Relaxed structures: P4/nmm LaOCl(001) on R-3m GaGeTe(0001)

5 cells of LaOCl(001) on 6 of GaGeTe(0001), with [100] along [1-210]; the film is strained by +2.8% and −1.1% in the plane and −0.7% along its normal. The learned potential PET-MAD placed the film on the substrate, for up to three pairs of terminations. DFT then relaxed up to 6 Å on each side of the interface, with the rest of the substrate held and the rest of the film rigid, and the same atoms of each slab alone.

The interface (30 Cl, 24 Ga, 24 Ge, 30 La, 30 O and 24 Te atoms), relaxed in r2SCAN+rVV10:
162
Lattice="4.0539 0 0 0 21.0645 0 0 0 56" pbc="T T F"
Te 0.008 0.002 6.947
Te 2.035 3.513 6.947
Te 0.008 7.024 6.947
Te 2.035 10.535 6.947
Te 0.008 14.045 6.947
Te 2.035 17.556 6.947
Ga 2.033 1.173 8.203
Ga 0.006 4.684 8.203
Ga 2.033 8.194 8.203
Ga 0.006 11.705 8.203
Ga 2.033 15.216 8.203
Ga 0.006 18.727 8.203
Ge 2.028 1.17 10.626
Ge 0.001 4.681 10.626
Ge 2.028 8.192 10.626
Ge 0.001 11.702 10.626
Ge 2.028 15.213 10.626
Ge 0.001 18.724 10.626
Ge 0 2.341 11.439
Ge 2.027 5.851 11.439
Ge 0 9.362 11.439
Ge 2.027 12.873 11.439
Ge 0 16.384 11.439
Ge 2.027 19.894 11.439
Ga 0 2.341 13.863
Ga 2.027 5.851 13.863
Ga 0 9.362 13.863
Ga 2.027 12.873 13.863
Ga 0 16.384 13.863
Ga 2.027 19.894 13.863
Te 0 0 15.123
Te 2.027 3.511 15.123
Te 0 7.021 15.123
Te 2.027 10.532 15.123
Te 0 14.043 15.123
Te 2.027 17.554 15.123
Te 0 2.341 18.689
Te 2.027 5.851 18.689
Te 0 9.362 18.689
Te 2.027 12.873 18.689
Te 0 16.384 18.689
Te 2.027 19.894 18.689
Ga 0 0 19.949
Ga 2.027 3.511 19.949
Ga 0 7.021 19.949
Ga 2.027 10.532 19.949
Ga 0 14.043 19.949
Ga 2.027 17.554 19.949
Ge 0 0 22.373
Ge 2.027 3.511 22.373
Ge 0 7.021 22.373
Ge 2.027 10.532 22.373
Ge 0 14.043 22.373
Ge 2.027 17.554 22.373
Ge 4.05 18.725 23.146
Ge 2.031 1.174 23.155
Ge 4.051 4.68 23.175
Ge 2.029 8.193 23.191
Ge 4.051 11.704 23.187
Ge 2.031 15.218 23.173
Ga 2.045 1.179 25.57
Ga 4.04 4.667 25.604
Ga 2.033 8.194 25.633
Ga 4.038 11.723 25.626
Ga 2.047 15.248 25.6
Ga 4.031 18.734 25.554
Te 0.029 2.314 26.849
Te 1.994 19.898 26.79
Te 2.003 5.83 26.871
Te 0.014 9.376 26.899
Te 2.004 12.919 26.873
Te 0.03 16.426 26.853
Cl 2.8 3.113 30.202
Cl 2.9 7.319 30.196
Cl 2.905 11.463 30.198
Cl 2.796 15.671 30.206
Cl 2.963 19.926 30.242
La 0.847 0.976 31.57
La 0.845 5.191 31.559
La 0.85 9.391 31.554
La 0.844 13.593 31.561
La 0.846 17.808 31.569
O 2.874 0.976 32.764
O 0.836 3.08 32.758
O 2.871 5.188 32.763
O 0.85 7.287 32.755
O 2.878 9.391 32.769
O 0.851 11.496 32.756
O 2.871 13.595 32.764
O 0.835 15.705 32.759
O 2.874 17.809 32.763
O 0.859 19.924 32.765
La 2.868 3.083 33.958
La 2.876 7.292 33.957
La 2.876 11.491 33.957
La 2.868 15.701 33.959
La 2.88 19.924 33.957
Cl 0.847 0.966 35.283
Cl 0.847 5.179 35.283
Cl 0.847 9.392 35.283
Cl 0.847 13.605 35.283
Cl 0.847 17.818 35.283
Cl 2.874 3.073 37.073
Cl 2.874 7.286 37.073
Cl 2.874 11.498 37.073
Cl 2.874 15.711 37.073
Cl 2.874 19.924 37.073
La 0.847 0.967 38.399
La 0.847 5.179 38.399
La 0.847 9.392 38.399
La 0.847 13.605 38.399
La 0.847 17.818 38.399
O 2.874 0.967 39.604
O 0.847 3.073 39.595
O 2.874 5.179 39.604
O 0.847 7.286 39.595
O 2.874 9.392 39.604
O 0.847 11.499 39.595
O 2.874 13.605 39.604
O 0.847 15.712 39.595
O 2.874 17.818 39.604
O 0.847 19.925 39.595
La 2.874 3.073 40.798
La 2.874 7.286 40.798
La 2.874 11.499 40.798
La 2.874 15.712 40.798
La 2.874 19.925 40.798
Cl 0.847 0.966 42.124
Cl 0.847 5.179 42.124
Cl 0.847 9.392 42.124
Cl 0.847 13.605 42.124
Cl 0.847 17.818 42.124
Cl 2.874 3.073 43.914
Cl 2.874 7.286 43.914
Cl 2.874 11.498 43.914
Cl 2.874 15.711 43.914
Cl 2.874 19.924 43.914
La 0.85 0.968 45.26
La 0.85 5.181 45.26
La 0.85 9.394 45.26
La 0.85 13.607 45.26
La 0.85 17.82 45.26
O 0.851 3.073 46.449
O 0.851 7.286 46.449
O 0.851 11.499 46.449
O 0.851 15.712 46.449
O 0.851 19.925 46.449
O 2.878 0.967 46.458
O 2.878 5.18 46.458
O 2.878 9.393 46.458
O 2.878 13.606 46.458
O 2.878 17.819 46.458
La 2.876 3.072 47.651
La 2.876 7.285 47.651
La 2.876 11.498 47.651
La 2.876 15.71 47.651
La 2.876 19.923 47.651
Cl 0.844 0.968 49.054
Cl 0.844 5.181 49.054
Cl 0.844 9.394 49.054
Cl 0.844 13.607 49.054
Cl 0.844 17.82 49.054

The strained slab of P4/nmm LaOCl(001) alone (30 Cl, 30 La and 30 O atoms), relaxed in r2SCAN+rVV10:
90
Lattice="4.0539 0 0 0 21.0645 0 0 0 32" pbc="T T F"
Cl 2.871 3.074 6.57
Cl 2.873 7.288 6.57
Cl 2.873 11.5 6.57
Cl 2.872 15.713 6.57
Cl 2.872 19.926 6.57
La 0.847 0.968 7.958
La 0.845 5.181 7.958
La 0.845 9.394 7.958
La 0.845 13.607 7.958
La 0.845 17.82 7.958
O 2.873 0.968 9.161
O 0.846 3.074 9.153
O 2.873 5.181 9.16
O 0.846 7.287 9.153
O 2.873 9.394 9.161
O 0.846 11.5 9.153
O 2.873 13.607 9.161
O 0.846 15.713 9.153
O 2.873 17.82 9.161
O 0.846 19.926 9.153
La 2.873 3.075 10.355
La 2.873 7.288 10.355
La 2.873 11.501 10.355
La 2.872 15.713 10.355
La 2.872 19.927 10.356
Cl 0.845 0.967 11.686
Cl 0.845 5.18 11.686
Cl 0.845 9.393 11.686
Cl 0.845 13.606 11.686
Cl 0.845 17.819 11.686
Cl 2.872 3.074 13.475
Cl 2.872 7.287 13.475
Cl 2.872 11.499 13.475
Cl 2.872 15.712 13.475
Cl 2.872 19.925 13.475
La 0.845 0.968 14.802
La 0.845 5.181 14.802
La 0.845 9.393 14.802
La 0.845 13.606 14.802
La 0.845 17.819 14.802
O 2.872 0.968 16.006
O 0.845 3.074 15.997
O 2.872 5.181 16.006
O 0.845 7.287 15.997
O 2.872 9.393 16.006
O 0.845 11.5 15.997
O 2.872 13.606 16.006
O 0.845 15.713 15.997
O 2.872 17.819 16.006
O 0.845 19.926 15.997
La 2.872 3.074 17.201
La 2.872 7.287 17.201
La 2.872 11.5 17.201
La 2.872 15.713 17.201
La 2.872 19.926 17.201
Cl 0.845 0.967 18.527
Cl 0.845 5.18 18.527
Cl 0.845 9.393 18.527
Cl 0.845 13.606 18.527
Cl 0.845 17.819 18.527
Cl 2.872 3.074 20.317
Cl 2.872 7.287 20.317
Cl 2.872 11.499 20.317
Cl 2.872 15.712 20.317
Cl 2.872 19.925 20.317
La 0.848 0.969 21.663
La 0.848 5.182 21.663
La 0.848 9.395 21.663
La 0.848 13.608 21.663
La 0.848 17.821 21.663
O 2.876 0.968 22.86
O 0.848 3.074 22.852
O 2.876 5.181 22.86
O 0.848 7.287 22.852
O 2.876 9.394 22.86
O 0.848 11.5 22.852
O 2.876 13.607 22.86
O 0.848 15.713 22.852
O 2.876 17.82 22.86
O 0.848 19.926 22.852
La 2.874 3.073 24.054
La 2.874 7.286 24.054
La 2.874 11.499 24.054
La 2.874 15.711 24.054
La 2.874 19.924 24.054
Cl 0.841 0.969 25.456
Cl 0.841 5.182 25.456
Cl 0.841 9.395 25.456
Cl 0.841 13.608 25.456
Cl 0.841 17.821 25.456
